Computed properties of Nb8TeS3 (I4mm)

Nb8TeS3 was derived from Nb2Te (P4/nmm; itself a constructed crystal) by replacing 75% of the Te by S in an ordered pattern.

Method
We optimised the atoms and lattice with plane-wave r2SCAN+D3(BJ), keeping the symmetry. For comparison we relaxed it with the hybrid HSE06+D3(BJ) and rVV10.

Computing times, on virtual CPUs of a shared AMD EPYC server
Method | k-points | One run
r2SCAN+D3(BJ) | 7×7×7 | 2 min on 1 CPU
rVV10 | 7×7×7 | 81 s on 1 CPU
r2SCAN+rVV10+SOC | 7×7×7 | 1.8 min on 4 CPUs
HSE12s | 7×7×7 | 2.6 min on 12 CPUs
HSE06+D3(BJ) | 7×7×7 | 1.7 min on 12 CPUs
One run is the wall time to compute the 12-atom cell from scratch, at fixed geometry with those k-points, plus any analysis of its bands, orbitals and charges, which differs between methods.

The formation energy's elemental references include the S8 molecule. HSE06+D3(BJ): In tests on layered crystals, this functional made a layer's own lattice about 1% too small, and put the layers about 3% too close. HSE06+D3(BJ) tends to make a metal's bands too wide and its moments too large, so a GGA is often nearer to measurement. The density of states is a broadened average over interpolated bands, and can be 20% or more from the value at the Fermi level itself.

Structure
The crystal is tetragonal (I4mm). Its primitive cell in POSCAR format:
Nb8TeS3
1.0
-3.3493 3.3493 0
-3.3493 -3.3493 0
3.3493 0 9.9363
Nb S Te
8 3 1
Direct
0.79 0.79 0.0799
0.29 0.29 0.0799
0.7122 0.2122 0.9243
0.215 0.715 0.93
0.1295 0.1295 0.759
0.6295 0.6295 0.759
0.3774 0.8774 0.2548
0.8769 0.3769 0.2539
0.9223 0.9223 0.3447
0.4223 0.4223 0.3447
0.084 0.584 0.668
0.5509 0.0509 0.6017

Properties
Method | Formation energy (eV/atom) | Volume per atom (Å³) | Bulk modulus (GPa) | Density of states within 0.4 eV of E_F (states/eV per atom)
r2SCAN+D3(BJ) | −0.700 | 18.58 | n/a | 0.58
HSE06+D3(BJ) | −0.743 | 17.06 | n/a | 0.43
rVV10 | −0.586 | 19.64 | 72 | 0.66

It has no band gap in r2SCAN+D3(BJ), and the states at the Fermi level are mainly Nb d. It has none in HSE12s or HSE06+D3(BJ) either.

Stability
At 0 K, r2SCAN+D3(BJ) finds no imaginary vibration at the zone centre. Its r2SCAN+D3(BJ) energy of mixing from Nb2Te and Nb2S in the P4/nmm structure is +10 meV/atom.